Relaxed structures: I41/amd Sn(110) on P63/mmc Pt2Si3(0001)

12 cells of Sn(110) on 12 of Pt2Si3(0001), with [1-17] along [1-210]; the film is strained by +2.0% and −1.6% in the plane and −0.1% along its normal. The learned potential PET-MAD placed the film on the substrate, for up to three pairs of terminations. DFT then relaxed up to 6 Å on each side of the interface, with the rest of the substrate held and the rest of the film rigid, and the same atoms of each slab alone.

The interface (Pt48Si72Sn72), relaxed in r2SCAN+rVV10:
192
Lattice="-5.8539 -10.1392 0 11.7078 -6.7595 0 0 0 35.84" pbc="T T F"
Si 5.848 -16.893 6.722
Si -0.006 -13.514 6.722
Si 3.896 -13.514 6.722
Si 7.799 -13.514 6.722
Si -1.958 -10.134 6.722
Si 1.945 -10.134 6.722
Si 5.848 -10.134 6.722
Si 9.75 -10.134 6.722
Si -0.006 -6.754 6.722
Si 3.896 -6.754 6.722
Si 7.799 -6.754 6.722
Si 1.945 -3.374 6.722
Pt 1.945 -14.64 7.514
Pt 5.848 -14.64 7.514
Pt -3.909 -11.26 7.514
Pt -0.006 -11.26 7.514
Pt 3.896 -11.26 7.514
Pt 7.799 -11.26 7.514
Pt -1.957 -7.881 7.514
Pt 1.945 -7.881 7.514
Pt 5.848 -7.88 7.514
Pt 9.75 -7.88 7.514
Pt -0.006 -4.501 7.514
Pt 3.896 -4.501 7.514
Si 1.945 -12.388 8.461
Si 5.848 -12.388 8.461
Si -3.909 -9.008 8.461
Si -0.006 -9.008 8.461
Si 3.896 -9.008 8.461
Si 7.799 -9.008 8.461
Si -1.957 -5.628 8.461
Si 1.945 -5.628 8.461
Si 5.848 -5.628 8.461
Si 9.75 -5.628 8.461
Si -0.006 -2.249 8.461
Si 3.896 -2.249 8.461
Si 5.856 -14.648 10.014
Si 0.002 -11.268 10.014
Si 3.905 -11.268 10.014
Si 7.807 -11.268 10.014
Si -1.949 -7.888 10.014
Si 1.954 -7.888 10.014
Si 5.856 -7.888 10.014
Si 9.759 -7.888 10.014
Si 0.002 -4.508 10.014
Si 3.905 -4.508 10.014
Si 7.807 -4.508 10.014
Si 1.954 -1.129 10.014
Pt 1.954 -12.394 10.864
Pt 5.856 -12.394 10.864
Pt -3.9 -9.015 10.864
Pt 0.002 -9.015 10.864
Pt 3.905 -9.015 10.864
Pt 7.807 -9.015 10.864
Pt -1.949 -5.635 10.864
Pt 1.954 -5.635 10.864
Pt 5.856 -5.635 10.864
Pt 9.759 -5.635 10.864
Pt 0.002 -2.255 10.864
Pt 3.905 -2.255 10.864
Si -0.026 -13.501 12.208
Si 3.869 -13.513 12.208
Si 7.775 -13.509 12.2
Si -1.976 -10.133 12.196
Si 1.922 -10.131 12.191
Si 5.821 -10.129 12.208
Si 9.722 -10.136 12.207
Si 11.679 -6.755 12.212
Si -0.024 -6.749 12.211
Si 3.867 -6.744 12.205
Si 7.769 -6.746 12.2
Si 1.924 -3.368 12.199
Pt 1.885 -12.354 13.566
Pt 5.783 -12.38 13.555
Pt -3.97 -8.99 13.558
Pt -0.081 -8.998 13.568
Pt 3.809 -8.976 13.563
Pt 7.717 -8.973 13.56
Pt -2.016 -5.626 13.567
Pt 1.873 -5.587 13.584
Pt 5.759 -5.591 13.559
Pt 9.682 -5.628 13.563
Pt -0.091 -2.247 13.565
Pt 3.823 -2.226 13.574
Si 7.743 -11.239 14.436
Si 7.738 -4.481 14.439
Si 5.785 -14.636 14.461
Si -0.068 -11.254 14.482
Si 3.848 -11.236 14.464
Si -2.018 -7.874 14.49
Si 5.771 -7.852 14.461
Si 9.686 -7.877 14.487
Si 1.864 -7.847 14.468
Si -0.081 -4.489 14.492
Si 3.831 -4.471 14.492
Si 1.869 -1.108 14.462
Si 1.926 -12.38 16.024
Si 5.828 -12.388 16.003
Si -3.948 -9 16.007
Si -0.059 -9.021 16.023
Si 3.834 -8.996 16.017
Si 7.753 -8.996 16.009
Si -1.993 -5.627 16.025
Si 5.8 -5.609 16.01
Si 9.713 -5.639 16.019
Si -0.047 -2.244 16.013
Si 3.851 -2.238 16.037
Si 1.892 -5.581 16.055
Pt 7.772 -11.245 16.825
Pt 7.765 -4.501 16.83
Pt 5.814 -14.646 16.864
Pt -0.04 -11.284 16.889
Pt 3.883 -11.261 16.866
Pt -1.991 -7.878 16.905
Pt 1.881 -7.854 16.864
Pt 5.801 -7.88 16.86
Pt 9.72 -7.904 16.904
Pt -0.07 -4.475 16.905
Pt 3.868 -4.481 16.901
Pt 1.902 -1.11 16.862
Sn 3.886 -13.515 18.435
Sn 7.75 -13.466 18.409
Sn -2.006 -10.169 18.437
Sn 1.904 -10.118 18.375
Sn 5.834 -10.145 18.439
Sn 3.858 -6.778 18.393
Sn 7.755 -6.738 18.356
Sn -0.035 -6.755 18.498
Sn 11.685 -6.772 18.46
Sn 1.824 -3.304 18.524
Sn 0.08 -13.497 18.557
Sn 9.6 -10.155 18.598
Sn 3.811 -4.204 20.691
Sn 2.274 -13.522 20.918
Sn -0.073 -2.169 20.868
Sn 7.294 -9.686 20.979
Sn -0.917 -8.301 21.023
Sn 6.728 -12.764 21.064
Sn -1.639 -11.379 21.109
Sn 2.761 -10.466 21.117
Sn -0.667 -5.137 21.074
Sn 6.267 -15.811 21.177
Sn 3.42 -7.465 21.174
Sn 7.762 -6.526 21.214
Sn -3.921 -11.212 22.884
Sn 4.035 -15.696 23.05
Sn 0.096 -13.522 23.048
Sn 4.433 -12.647 22.968
Sn 0.546 -10.394 22.987
Sn 5.086 -9.565 23.002
Sn 9.485 -8.666 22.967
Sn -3.21 -8.056 22.968
Sn 1.084 -7.238 22.97
Sn 5.467 -6.405 23.002
Sn -2.86 -5.006 23.018
Sn 1.605 -4.164 22.965
Sn 6.343 -14.043 25.061
Sn 2.44 -11.79 25.061
Sn 6.83 -10.945 25.061
Sn -1.463 -9.537 25.061
Sn 2.928 -8.692 25.061
Sn 7.318 -7.847 25.061
Sn -0.975 -6.439 25.061
Sn 3.416 -5.594 25.061
Sn 7.806 -4.749 25.061
Sn -0.487 -3.341 25.061
Sn 3.903 -2.496 25.061
Sn 0.001 -0.243 25.061
Sn 4.146 -14.484 27.197
Sn 0.243 -12.231 27.197
Sn 4.634 -11.386 27.197
Sn 9.024 -10.541 27.197
Sn -3.659 -9.978 27.197
Sn 0.731 -9.133 27.197
Sn 5.122 -8.288 27.197
Sn 9.512 -7.443 27.197
Sn -3.171 -6.88 27.197
Sn 1.219 -6.035 27.197
Sn 5.609 -5.19 27.197
Sn 1.707 -2.937 27.197
Sn 6.113 -15.583 29.152
Sn 2.21 -13.33 29.152
Sn 6.601 -12.485 29.152
Sn -1.692 -11.077 29.152
Sn 2.698 -10.232 29.152
Sn 7.088 -9.387 29.152
Sn -1.204 -7.979 29.152
Sn 3.186 -7.134 29.152
Sn 7.576 -6.289 29.152
Sn -0.717 -4.88 29.152
Sn 3.674 -4.035 29.152
Sn -0.229 -1.782 29.152

The strained slab of I41/amd Sn(110) alone (Sn72), relaxed in r2SCAN+rVV10:
72
Lattice="-5.8539 -10.1392 0 11.7078 -6.7595 0 0 0 24" pbc="T T F"
Sn 4.486 -13.925 6.842
Sn 0.583 -11.672 6.842
Sn 4.974 -10.826 6.842
Sn 9.364 -9.982 6.842
Sn -3.32 -9.419 6.841
Sn 1.07 -8.574 6.842
Sn 5.462 -7.729 6.841
Sn 9.851 -6.884 6.843
Sn -2.832 -6.321 6.841
Sn 1.559 -5.476 6.841
Sn 5.949 -4.631 6.841
Sn 2.046 -2.378 6.841
Sn 6.158 -15.638 8.765
Sn 2.256 -13.385 8.764
Sn 6.647 -12.54 8.764
Sn -1.647 -11.131 8.764
Sn 2.743 -10.286 8.764
Sn 7.134 -9.441 8.765
Sn -1.16 -8.033 8.764
Sn 3.231 -7.188 8.764
Sn 7.621 -6.343 8.764
Sn -0.671 -4.935 8.764
Sn 3.719 -4.09 8.764
Sn -0.183 -1.837 8.764
Sn 4.016 -15.767 10.971
Sn 0.114 -13.514 10.971
Sn 4.504 -12.669 10.971
Sn -3.789 -11.261 10.971
Sn 0.601 -10.416 10.971
Sn 4.992 -9.571 10.971
Sn 9.383 -8.726 10.971
Sn -3.301 -8.163 10.971
Sn 1.089 -7.318 10.971
Sn 5.479 -6.473 10.971
Sn -2.813 -5.064 10.971
Sn 1.577 -4.22 10.971
Sn 6.322 -14.082 13.01
Sn 2.42 -11.829 13.01
Sn 6.81 -10.984 13.01
Sn -1.483 -9.575 13.01
Sn 2.908 -8.73 13.01
Sn 7.298 -7.886 13.01
Sn -0.995 -6.477 13.01
Sn 3.395 -5.632 13.01
Sn 7.786 -4.787 13.01
Sn -0.507 -3.379 13.01
Sn 3.883 -2.534 13.01
Sn -0.019 -0.281 13.01
Sn 4.126 -14.522 15.146
Sn 0.223 -12.269 15.146
Sn 4.614 -11.424 15.146
Sn 9.004 -10.579 15.146
Sn -3.679 -10.016 15.146
Sn 0.711 -9.171 15.146
Sn 5.101 -8.326 15.146
Sn 9.492 -7.481 15.146
Sn -3.191 -6.918 15.146
Sn 1.199 -6.073 15.146
Sn 5.589 -5.228 15.146
Sn 1.687 -2.975 15.146
Sn 6.093 -15.621 17.101
Sn 2.19 -13.368 17.101
Sn 6.58 -12.523 17.101
Sn -1.712 -11.115 17.101
Sn 2.678 -10.27 17.101
Sn 7.068 -9.425 17.101
Sn -1.225 -8.017 17.101
Sn 3.166 -7.172 17.101
Sn 7.556 -6.327 17.101
Sn -0.737 -4.919 17.101
Sn 3.653 -4.074 17.101
Sn -0.249 -1.821 17.101

The interface (Pt48Si72Sn72), relaxed in r2SCAN+rVV10:
192
Lattice="-5.8539 -10.1392 0 11.7078 -6.7595 0 0 0 35.84" pbc="T T F"
Si 3.911 -15.751 6.6
Si -1.943 -12.371 6.6
Si 1.959 -12.371 6.6
Si 5.862 -12.371 6.6
Si -3.895 -8.991 6.6
Si 0.008 -8.991 6.6
Si 3.911 -8.991 6.6
Si 7.813 -8.991 6.6
Si -1.943 -5.612 6.6
Si 1.959 -5.612 6.6
Si 5.862 -5.612 6.6
Si 0.008 -2.232 6.6
Pt 1.96 -14.625 7.276
Pt 5.862 -14.625 7.276
Pt -3.894 -11.245 7.276
Pt 0.008 -11.245 7.276
Pt 3.911 -11.245 7.276
Pt 7.814 -11.245 7.276
Pt -1.943 -7.865 7.276
Pt 1.96 -7.865 7.276
Pt 5.862 -7.865 7.276
Pt 9.765 -7.865 7.276
Pt 0.008 -4.485 7.276
Pt 3.911 -4.485 7.276
Si 5.859 -16.883 8.522
Si 0.005 -13.503 8.522
Si 3.907 -13.503 8.522
Si 7.81 -13.503 8.522
Si -1.946 -10.124 8.522
Si 1.956 -10.124 8.522
Si 5.859 -10.124 8.522
Si 9.761 -10.124 8.522
Si 0.005 -6.744 8.522
Si 3.907 -6.744 8.522
Si 7.81 -6.744 8.522
Si 1.956 -3.364 8.522
Pt 5.845 -14.646 9.994
Pt -0.008 -11.266 9.994
Pt 3.894 -11.266 9.994
Pt 7.797 -11.266 9.994
Pt -1.96 -7.887 9.994
Pt 1.943 -7.886 9.994
Pt 5.845 -7.886 9.994
Pt 9.748 -7.886 9.994
Pt -0.008 -4.507 9.994
Pt 3.894 -4.507 9.994
Pt 7.797 -4.507 9.994
Pt 1.943 -1.127 9.994
Si 1.944 -12.392 10.858
Si 5.847 -12.392 10.858
Si -3.91 -9.012 10.858
Si -0.007 -9.012 10.858
Si 3.895 -9.012 10.858
Si 7.798 -9.012 10.858
Si -1.959 -5.632 10.858
Si 1.944 -5.632 10.858
Si 5.847 -5.632 10.858
Si 9.749 -5.632 10.858
Si -0.007 -2.253 10.858
Si 3.895 -2.252 10.858
Si 5.895 -14.643 12.41
Si 0.006 -11.324 12.406
Si 3.881 -11.282 12.409
Si 7.753 -11.282 12.373
Si -1.986 -7.892 12.431
Si 1.889 -7.907 12.406
Si 5.868 -7.946 12.403
Si 9.781 -7.907 12.438
Si -0.077 -4.582 12.416
Si 3.911 -4.576 12.401
Si 7.877 -4.594 12.393
Si 1.949 -1.171 12.406
Pt 1.974 -12.518 13.216
Pt -0.053 -9.093 13.238
Pt 5.93 -5.716 13.241
Pt 0.02 -2.37 13.236
Pt 3.895 -2.345 13.245
Pt 4.013 -15.789 13.308
Pt 5.838 -12.395 13.265
Pt -3.921 -9.09 13.265
Pt 7.816 -9.103 13.255
Pt 3.857 -9.025 13.259
Pt -2.106 -5.651 13.274
Pt 1.893 -5.678 13.283
Si 3.899 -6.693 14.501
Si -0.065 -13.354 14.649
Si 5.838 -10.031 14.649
Si 3.843 -13.409 14.753
Si 1.9 -9.87 14.778
Si 9.761 -9.858 14.767
Si -1.918 -9.732 14.847
Si 2.038 -3.058 14.838
Si 5.781 -16.563 14.959
Si 7.924 -13.155 15.027
Si 7.527 -6.461 15.026
Si 0.31 -6.284 15.084
Pt 1.8 -12.101 15.845
Pt -1.85 -11.912 15.93
Pt 7.711 -8.731 15.948
Pt 0.116 -8.552 15.933
Pt 5.449 -5.313 15.905
Pt 0.055 -1.911 15.916
Pt 5.797 -12.204 15.998
Pt 3.966 -8.777 15.958
Pt -3.942 -8.663 16.011
Pt -1.719 -5.254 15.998
Pt 2.416 -5.24 15.998
Pt 3.609 -15.541 16.081
Si 3.735 -11.123 16.724
Si 1.624 -14.313 16.813
Si -3.853 -10.983 16.822
Si 7.762 -11.006 16.77
Si 0.041 -10.805 16.84
Si 9.74 -7.774 16.846
Si -1.855 -7.57 16.787
Si 2.092 -7.522 16.827
Si 0.268 -4.164 16.805
Si 5.739 -14.48 16.875
Si 5.863 -7.547 16.88
Si 4.055 -3.824 17.215
Sn 4.176 -9.231 18.678
Sn 4.152 -15.529 18.837
Sn -3.371 -8.242 18.845
Sn -2.469 -5.13 18.779
Sn 5.054 -12.316 18.881
Sn 1.877 -4.408 18.875
Sn 6.074 -3.679 19.063
Sn 9.714 -8.842 19.261
Sn 0.637 -10.638 19.352
Sn 1.4 -7.706 19.35
Sn 5.805 -6.659 19.374
Sn 2.253 -1.335 19.387
Sn 2.629 -11.962 21.041
Sn 6.938 -11.106 20.988
Sn -1.442 -9.519 21.046
Sn 0.044 -0.236 20.953
Sn 7.549 -8.147 21.105
Sn -0.807 -6.481 21.053
Sn 3.525 -5.746 21.06
Sn 8.03 -4.826 21.142
Sn -0.196 -3.492 21.233
Sn 6.612 -14.18 21.256
Sn 4.148 -2.687 21.281
Sn 3.093 -8.878 21.547
Sn -3.541 -9.95 23.149
Sn 9.65 -7.296 23.097
Sn 0.492 -12.113 23.16
Sn 4.857 -11.309 23.159
Sn 9.228 -10.496 23.19
Sn 0.739 -9.084 23.244
Sn 5.402 -8.126 23.235
Sn -2.965 -6.759 23.214
Sn 1.371 -6.002 23.206
Sn 5.783 -5.094 23.238
Sn 1.891 -2.86 23.249
Sn 4.326 -14.356 23.253
Sn 6.244 -15.581 25.258
Sn 2.341 -13.328 25.258
Sn 6.731 -12.483 25.258
Sn -1.562 -11.075 25.258
Sn 2.829 -10.23 25.258
Sn 7.219 -9.385 25.258
Sn -1.074 -7.977 25.258
Sn 3.317 -7.132 25.258
Sn 7.707 -6.287 25.258
Sn -0.586 -4.878 25.258
Sn 3.804 -4.034 25.258
Sn -0.098 -1.78 25.258
Sn 4.535 -12.924 27.393
Sn 0.632 -10.67 27.393
Sn 5.023 -9.825 27.393
Sn 9.413 -8.98 27.393
Sn -3.27 -8.417 27.393
Sn 1.12 -7.572 27.393
Sn 5.511 -6.727 27.393
Sn 9.901 -5.882 27.393
Sn -2.782 -5.319 27.393
Sn 1.608 -4.474 27.393
Sn 5.998 -3.629 27.393
Sn 2.096 -1.376 27.393
Sn 6.502 -14.022 29.349
Sn 2.599 -11.769 29.349
Sn 6.99 -10.924 29.349
Sn -1.303 -9.516 29.349
Sn 3.087 -8.671 29.349
Sn 7.477 -7.826 29.349
Sn -0.816 -6.418 29.349
Sn 3.575 -5.573 29.349
Sn 7.965 -4.728 29.349
Sn -0.328 -3.32 29.349
Sn 4.063 -2.475 29.349
Sn 0.16 -0.222 29.349

The interface (Pt48Si72Sn72), relaxed in r2SCAN+rVV10:
192
Lattice="-5.8539 -10.1392 0 11.7078 -6.7595 0 0 0 35.84" pbc="T T F"
Pt 1.941 -12.388 6.62
Pt 5.843 -12.388 6.62
Pt -3.913 -9.008 6.62
Pt -0.01 -9.008 6.62
Pt 3.892 -9.008 6.62
Pt 7.795 -9.008 6.62
Pt -1.962 -5.628 6.62
Pt 1.941 -5.628 6.62
Pt 5.843 -5.628 6.62
Pt 9.746 -5.628 6.62
Pt -0.01 -2.249 6.62
Pt 3.892 -2.249 6.62
Si 5.843 -14.642 7.217
Si -0.011 -11.262 7.217
Si 3.892 -11.262 7.217
Si 7.794 -11.262 7.217
Si -1.962 -7.883 7.217
Si 1.941 -7.883 7.217
Si 5.843 -7.883 7.217
Si 9.746 -7.882 7.217
Si -0.011 -4.503 7.217
Si 3.892 -4.503 7.217
Si 7.794 -4.503 7.217
Si 1.94 -1.123 7.217
Si 3.895 -15.764 8.952
Si -1.959 -12.385 8.952
Si 1.944 -12.385 8.952
Si 5.846 -12.385 8.952
Si -3.91 -9.005 8.952
Si -0.008 -9.005 8.952
Si 3.895 -9.005 8.952
Si 7.798 -9.005 8.952
Si -1.959 -5.625 8.952
Si 1.944 -5.625 8.952
Si 5.846 -5.625 8.952
Si -0.007 -2.246 8.952
Pt 1.944 -14.638 9.699
Pt 5.846 -14.638 9.699
Pt -3.91 -11.258 9.699
Pt -0.008 -11.258 9.699
Pt 3.895 -11.258 9.699
Pt 7.798 -11.258 9.699
Pt -1.959 -7.878 9.699
Pt 1.944 -7.878 9.699
Pt 5.846 -7.878 9.699
Pt 9.749 -7.878 9.699
Pt -0.008 -4.498 9.699
Pt 3.895 -4.498 9.699
Si 5.848 -16.892 11.059
Si -0.006 -13.513 11.059
Si 3.897 -13.513 11.059
Si 7.799 -13.513 11.059
Si -1.957 -10.133 11.059
Si 1.946 -10.133 11.059
Si 5.848 -10.133 11.059
Si 9.751 -10.133 11.059
Si -0.006 -6.753 11.059
Si 3.897 -6.753 11.059
Si 7.799 -6.753 11.059
Si 1.946 -3.373 11.059
Pt 5.878 -14.659 12.409
Pt 0.009 -11.252 12.413
Pt 3.9 -11.289 12.403
Pt 7.832 -11.273 12.429
Pt -3.89 -11.249 12.419
Pt -1.921 -7.871 12.42
Pt 1.996 -7.894 12.415
Pt 5.895 -7.93 12.431
Pt 9.784 -7.916 12.448
Pt 0.025 -4.497 12.429
Pt 3.921 -4.52 12.399
Pt 7.827 -4.526 12.409
Si 1.937 -12.411 13.297
Si 5.866 -12.4 13.293
Si -3.871 -8.995 13.322
Si 0.027 -8.992 13.293
Si 3.931 -9.037 13.301
Si 5.869 -5.662 13.287
Si -1.922 -5.616 13.334
Si 1.967 -5.636 13.311
Si 9.78 -5.647 13.303
Si 3.906 -2.257 13.27
Si 7.837 -9.03 13.36
Si 0.038 -2.244 13.354
Si 5.878 -14.63 14.839
Si 3.855 -11.295 14.82
Si -0.049 -11.231 14.842
Si 1.976 -7.865 14.845
Si 3.916 -4.503 14.823
Si 7.816 -4.521 14.843
Si -3.908 -11.207 14.86
Si 7.795 -11.242 14.871
Si 5.869 -7.914 14.873
Si 9.766 -7.883 14.887
Si -1.929 -7.819 14.85
Si 0.023 -4.439 14.869
Pt 3.923 -15.758 15.729
Pt 1.868 -12.409 15.727
Pt 5.821 -12.375 15.714
Pt -0.003 -8.959 15.728
Pt 3.908 -9.025 15.73
Pt 5.857 -5.652 15.707
Pt 1.959 -5.613 15.734
Pt 3.865 -2.243 15.678
Pt 7.827 -8.978 15.832
Pt -3.864 -8.944 15.764
Pt -1.947 -5.573 15.768
Pt 0.018 -2.165 15.823
Si 3.895 -13.505 16.68
Si 7.799 -13.456 16.734
Si 1.944 -10.201 16.698
Si -1.964 -10.142 16.698
Si 3.906 -6.737 16.684
Si 5.816 -3.427 16.707
Si 5.876 -16.753 16.791
Si 5.833 -10.201 16.806
Si 7.801 -6.68 16.75
Si 0.027 -6.643 16.778
Si 2.122 -3.482 16.923
Si -1.89 -3.393 16.904
Sn 0.59 -8.714 18.575
Sn 3.776 -10.011 18.699
Sn 7.761 -9.641 18.712
Sn 0.227 -2.458 18.659
Sn 4.219 -3.709 18.855
Sn 2.934 -13.196 19.078
Sn 7.229 -12.637 19.172
Sn -1.271 -10.932 19.175
Sn -0.42 -5.422 19.182
Sn 6.378 -15.932 19.274
Sn 3.77 -7.088 19.27
Sn 8.106 -6.035 19.268
Sn 6.08 -8.023 20.862
Sn 0.989 -11.893 20.97
Sn -3.015 -9.671 21.05
Sn 10.182 -7.278 20.997
Sn -2.388 -6.759 21.043
Sn 1.896 -5.74 21.037
Sn 4.878 -14.09 21.122
Sn 6.157 -4.745 21.096
Sn 5.399 -11.064 21.232
Sn -1.974 -3.501 21.201
Sn 2.407 -2.705 21.193
Sn 1.473 -8.849 21.512
Sn 2.656 -14.724 23.113
Sn -5.127 -10.305 23.134
Sn 8.056 -7.666 23.146
Sn -0.256 -6.369 23.135
Sn 4.098 -5.48 23.126
Sn 7.073 -13.852 23.162
Sn -1.199 -12.52 23.183
Sn 3.147 -11.648 23.157
Sn 7.602 -10.786 23.217
Sn -0.827 -9.488 23.245
Sn 3.845 -8.513 23.177
Sn 0.224 -3.227 23.213
Sn 4.617 -15.916 25.228
Sn 0.714 -13.663 25.228
Sn 5.105 -12.818 25.228
Sn -3.188 -11.41 25.228
Sn 1.202 -10.565 25.228
Sn 5.592 -9.72 25.228
Sn 9.983 -8.875 25.228
Sn -2.701 -8.312 25.228
Sn 1.69 -7.467 25.228
Sn 6.08 -6.622 25.228
Sn -2.213 -5.213 25.228
Sn 2.178 -4.369 25.228
Sn 2.908 -13.258 27.364
Sn 7.299 -12.414 27.364
Sn -0.994 -11.005 27.364
Sn 3.396 -10.16 27.364
Sn 7.786 -9.315 27.364
Sn -4.897 -8.752 27.364
Sn -0.507 -7.907 27.364
Sn 3.884 -7.062 27.364
Sn 8.274 -6.217 27.364
Sn -0.019 -4.809 27.364
Sn 4.372 -3.964 27.364
Sn 0.469 -1.711 27.364
Sn 4.875 -14.357 29.319
Sn 0.972 -12.104 29.319
Sn 5.363 -11.259 29.319
Sn -2.93 -9.851 29.319
Sn 1.46 -9.006 29.319
Sn 5.851 -8.161 29.319
Sn 10.241 -7.316 29.319
Sn -2.442 -6.753 29.319
Sn 1.948 -5.908 29.319
Sn 6.338 -5.063 29.319
Sn -1.955 -3.655 29.319
Sn 2.436 -2.81 29.319
